Relaxed structures: Pnma YF3(010) on R-3m RbNdO2(10-14)

3 cells of YF3(010) on 3 of RbNdO2(10-14), with [101] along [20-2-1]; the film is strained by +2.8% and −0.8% in the plane and −0.2% along its normal. The learned potential PET-MAD placed the film on the substrate, for up to three pairs of terminations. DFT then relaxed up to 6 Å on each side of the interface, with the rest of the substrate held and the rest of the film rigid, and the same atoms of each slab alone.

The interface (108 F, 21 Nd, 42 O, 21 Rb and 36 Y atoms), relaxed in r2SCAN+rVV10:
228
Lattice="0 7.7528 0 -10.9017 0 0 0 0 51.84" pbc="T T F"
Rb -10.897 5.156 6.638
Rb -7.263 5.156 6.638
Rb -3.629 5.156 6.638
O -9.087 7.481 6.864
O -5.453 7.481 6.864
O -1.819 7.481 6.864
Nd -7.27 1.206 6.987
Nd -3.636 1.206 6.987
Nd -0.003 1.206 6.987
O -9.086 2.878 7.18
O -5.452 2.878 7.18
O -1.818 2.878 7.18
O -10.9 1.465 9.336
O -7.267 1.465 9.336
O -3.633 1.465 9.336
Nd -9.088 3.103 9.565
Nd -5.454 3.103 9.565
Nd -1.82 3.103 9.565
Rb -9.081 6.901 9.619
Rb -5.447 6.901 9.619
Rb -1.813 6.901 9.619
O -7.268 4.665 9.846
O -3.634 4.665 9.846
O 0 4.665 9.846
O -9.085 3.244 12.087
O -5.451 3.244 12.087
O -1.817 3.244 12.087
Rb -7.268 0.94 12.323
Rb -3.634 0.94 12.323
Rb 0 0.94 12.323
Nd -7.268 4.816 12.323
Nd -3.634 4.816 12.323
Nd 0 4.816 12.323
O -9.085 6.388 12.559
O -5.451 6.388 12.559
O -1.817 6.388 12.559
O -7.268 4.948 14.733
O -3.634 4.948 14.733
O 0 4.948 14.733
Rb -9.085 2.643 14.969
Rb -5.451 2.643 14.969
Rb -1.817 2.643 14.969
Nd -9.085 6.519 14.969
Nd -5.451 6.519 14.969
Nd -1.817 6.519 14.969
O -7.268 0.338 15.205
O -3.634 0.338 15.205
O 0 0.338 15.205
O -9.085 6.651 17.379
O -5.451 6.651 17.379
O -1.817 6.651 17.379
Nd -7.268 0.47 17.615
Nd -3.634 0.47 17.615
Nd 0 0.47 17.615
Rb -7.268 4.346 17.615
Rb -3.634 4.346 17.615
Rb 0 4.346 17.615
O -9.085 2.042 17.851
O -5.451 2.042 17.851
O -1.817 2.042 17.851
O -7.25 0.572 20.018
O -3.637 0.587 20.026
O -0.018 0.601 20.031
Rb -5.453 6.07 20.244
Rb -1.802 6.068 20.211
Nd -9.091 2.12 20.274
Nd -1.824 2.139 20.285
Nd -5.443 2.154 20.289
Rb -9.119 6.023 20.265
O -10.896 3.704 20.48
O -7.242 3.732 20.575
O -3.657 3.801 20.567
O -9.079 2.22 22.623
O -5.366 2.305 22.614
O -1.892 2.38 22.662
Nd -0.001 3.961 22.793
O -1.782 5.424 22.828
Nd -7.318 3.704 22.918
Nd -3.562 3.926 22.873
Rb -7.373 7.572 22.852
O -9.01 5.252 22.959
Rb -3.738 0.028 23.093
Rb -0.129 0.103 23.224
O -5.585 5.34 23.812
F -2.32 0.727 25.227
F -0.011 3.066 25.165
F -6.536 3.291 25.277
F -3.31 5.399 25.276
F -7.246 0.45 25.356
F -10.1 6.279 25.437
Y -5.495 5.278 25.888
F -3.926 2.826 26.034
F -4.74 7.477 26.18
F -7.746 5.647 26.332
F -8.671 2.276 26.463
Y -1.725 2.499 26.535
F -0.314 0.578 26.581
Y -5.834 1.678 26.572
Y -9.601 4.325 26.561
F -1.074 4.779 26.6
Y -2.188 6.732 26.594
Y -9.027 0.058 26.652
F -6.099 3.573 27.72
F -2.635 0.875 27.801
F -3.586 5.548 27.811
F -7.174 0.387 27.86
F -10.841 2.909 27.857
F -9.839 6.104 27.921
F -5.005 1.349 28.643
F -2.427 3.275 28.576
F -8.65 3.944 28.611
F -9.592 0.732 28.711
F -6.036 5.952 28.656
F -1.387 6.528 28.678
F -0.906 1.233 29.94
F -7.468 2.042 29.926
Y -6.745 4.214 29.866
F -0.233 4.59 29.945
Y -2.769 5.175 29.917
Y -3.15 1.598 29.962
Y -9.973 2.608 29.961
F -4.53 3.775 29.968
F -8.188 6.399 29.987
Y -10.425 6.771 29.998
F -3.844 7.19 29.972
Y -6.358 7.744 29.957
F -9.573 0.732 31.218
F -5.043 1.389 31.216
F -2.305 3.317 31.218
F -8.677 3.973 31.216
F -5.939 5.901 31.218
F -1.409 6.558 31.216
F -7.143 0.301 32.076
F -2.619 0.959 32.077
F -10.777 2.886 32.076
F -6.253 3.544 32.077
F -3.509 5.47 32.076
F -9.887 6.128 32.077
F -8.323 2.252 33.348
F -1.055 4.837 33.348
F -4.689 7.421 33.348
Y -9.044 0.088 33.351
F -0.396 0.493 33.35
Y -5.814 1.674 33.351
Y -1.776 2.672 33.351
F -4.03 3.078 33.35
Y -9.447 4.258 33.351
Y -5.41 5.256 33.351
F -7.664 5.662 33.35
Y -2.18 6.843 33.351
F -7.144 0.301 34.626
F -2.619 0.96 34.625
F -10.778 2.885 34.626
F -6.253 3.544 34.625
F -3.51 5.47 34.626
F -9.887 6.129 34.625
F -9.57 0.732 35.486
F -5.045 1.393 35.486
F -2.302 3.317 35.486
F -8.679 3.978 35.486
F -5.936 5.901 35.486
F -1.411 6.562 35.486
Y -6.373 0.018 36.759
F -0.892 1.2 36.761
Y -3.143 1.601 36.76
F -7.5 2.023 36.761
Y -10.007 2.603 36.759
F -4.526 3.784 36.761
Y -6.777 4.185 36.76
F -0.232 4.608 36.761
Y -2.74 5.187 36.759
F -8.16 6.368 36.761
Y -10.411 6.77 36.76
F -3.866 7.192 36.761
F -9.573 0.732 38.036
F -5.043 1.389 38.035
F -2.305 3.317 38.036
F -8.677 3.973 38.035
F -5.939 5.901 38.036
F -1.409 6.558 38.035
F -7.143 0.301 38.895
F -2.619 0.959 38.895
F -10.777 2.886 38.895
F -6.253 3.544 38.895
F -3.509 5.47 38.895
F -9.887 6.128 38.895
Y -9.04 0.088 40.176
F -0.392 0.484 40.162
Y -5.826 1.681 40.177
F -8.328 2.255 40.167
Y -1.772 2.673 40.176
F -4.026 3.068 40.162
Y -9.46 4.266 40.177
F -1.06 4.839 40.167
Y -5.406 5.257 40.176
F -7.659 5.653 40.162
Y -2.192 6.85 40.177
F -4.694 7.423 40.167
F -7.153 0.331 41.47
F -2.581 0.966 41.47
F -10.787 2.915 41.47
F -6.215 3.55 41.47
F -3.519 5.499 41.47
F -9.848 6.134 41.47
F -9.622 0.76 42.288
F -4.998 1.355 42.288
F -2.354 3.345 42.288
F -8.632 3.939 42.288
F -5.988 5.929 42.288
F -1.364 6.524 42.288
Y -3.185 1.664 43.609
Y -9.926 2.58 43.607
Y -6.819 4.248 43.609
Y -2.658 5.164 43.607
Y -10.453 6.833 43.609
Y -6.292 7.748 43.607
F -0.965 1.273 43.678
F -7.399 1.977 43.667
F -4.599 3.857 43.678
F -0.131 4.561 43.667
F -8.233 6.442 43.678
F -3.765 7.145 43.667
F -9.69 0.747 44.867
F -4.983 1.264 44.871
F -2.422 3.332 44.867
F -8.617 3.848 44.871
F -6.056 5.916 44.867
F -1.349 6.433 44.871

The strained slab of Pnma YF3(010) alone (108 F and 36 Y atoms), relaxed in r2SCAN+rVV10:
144
Lattice="0 7.7528 0 -10.9017 0 0 0 0 33.6" pbc="T T F"
F -7.228 0.473 7.012
F -2.515 0.99 7.016
F -10.862 3.057 7.012
F -6.149 3.574 7.016
F -3.594 5.641 7.012
F -9.783 6.159 7.016
F -0.339 0.467 8.192
F -8.442 2.351 8.204
F -3.973 3.051 8.192
F -1.174 4.936 8.204
F -7.607 5.636 8.192
F -4.808 7.52 8.204
Y -9.019 0.07 8.262
Y -5.921 1.747 8.263
Y -1.752 2.654 8.262
Y -9.555 4.331 8.263
Y -5.385 5.239 8.262
Y -2.287 6.915 8.263
F -7.21 0.392 9.583
F -2.583 0.982 9.582
F -10.844 2.976 9.583
F -6.216 3.567 9.582
F -3.576 5.561 9.583
F -9.85 6.151 9.582
F -9.629 0.781 10.387
F -5.048 1.407 10.386
F -2.361 3.365 10.387
F -8.682 3.991 10.386
F -5.995 5.949 10.387
F -1.414 6.576 10.386
Y -6.375 0.06 11.688
F -0.917 1.268 11.7
Y -3.17 1.659 11.688
F -7.503 2.072 11.695
Y -10.009 2.645 11.688
F -4.551 3.852 11.7
Y -6.804 4.244 11.688
F -0.236 4.656 11.695
Y -2.741 5.229 11.688
F -8.184 6.436 11.7
Y -10.438 6.828 11.688
F -3.87 7.241 11.695
F -9.591 0.783 12.962
F -5.061 1.44 12.96
F -2.323 3.368 12.962
F -8.695 4.024 12.96
F -5.957 5.952 12.962
F -1.427 6.608 12.96
F -7.161 0.352 13.82
F -2.638 1.01 13.82
F -10.795 2.937 13.82
F -6.271 3.595 13.82
F -3.527 5.521 13.82
F -9.905 6.179 13.82
Y -9.062 0.139 15.095
F -0.415 0.544 15.094
Y -5.832 1.725 15.095
F -8.341 2.303 15.092
Y -1.794 2.723 15.095
F -4.049 3.129 15.094
Y -9.466 4.309 15.095
F -1.073 4.888 15.092
Y -5.428 5.307 15.095
F -7.683 5.713 15.094
Y -2.198 6.893 15.095
F -4.707 7.472 15.092
F -7.163 0.352 16.37
F -2.637 1.011 16.369
F -10.796 2.936 16.37
F -6.271 3.595 16.369
F -3.529 5.521 16.37
F -9.905 6.18 16.369
F -9.588 0.783 17.23
F -5.063 1.444 17.23
F -2.321 3.368 17.23
F -8.697 4.028 17.23
F -5.955 5.952 17.23
F -1.429 6.613 17.23
Y -6.392 0.069 18.503
F -0.91 1.251 18.505
Y -3.162 1.652 18.504
F -7.518 2.074 18.505
Y -10.026 2.654 18.503
F -4.544 3.835 18.505
Y -6.796 4.236 18.504
F -0.25 4.659 18.505
Y -2.758 5.238 18.503
F -8.178 6.419 18.505
Y -10.43 6.821 18.504
F -3.884 7.243 18.505
F -9.591 0.783 19.78
F -5.061 1.44 19.779
F -2.323 3.368 19.78
F -8.695 4.024 19.779
F -5.957 5.952 19.78
F -1.427 6.608 19.779
F -7.161 0.352 20.638
F -2.638 1.01 20.639
F -10.795 2.937 20.638
F -6.271 3.595 20.639
F -3.527 5.521 20.638
F -9.905 6.179 20.639
Y -9.059 0.139 21.92
F -0.41 0.535 21.906
Y -5.844 1.732 21.921
F -8.346 2.306 21.91
Y -1.791 2.724 21.92
F -4.044 3.119 21.906
Y -9.478 4.316 21.921
F -1.078 4.89 21.91
Y -5.425 5.308 21.92
F -7.678 5.704 21.906
Y -2.21 6.901 21.921
F -4.712 7.474 21.91
F -7.171 0.382 23.213
F -2.599 1.016 23.214
F -10.805 2.966 23.213
F -6.233 3.601 23.214
F -3.538 5.55 23.213
F -9.867 6.185 23.214
F -9.64 0.811 24.032
F -5.016 1.406 24.032
F -2.372 3.396 24.032
F -8.65 3.99 24.032
F -6.006 5.98 24.032
F -1.382 6.574 24.032
Y -6.311 0.046 25.351
F -0.984 1.324 25.422
Y -3.203 1.715 25.353
F -7.417 2.028 25.411
Y -9.944 2.63 25.351
F -4.618 3.908 25.422
Y -6.837 4.299 25.353
F -0.149 4.612 25.411
Y -2.677 5.215 25.351
F -8.252 6.492 25.422
Y -10.471 6.884 25.353
F -3.783 7.196 25.411
F -9.708 0.798 26.611
F -5.001 1.315 26.615
F -2.44 3.382 26.611
F -8.635 3.899 26.615
F -6.074 5.967 26.611
F -1.367 6.484 26.615
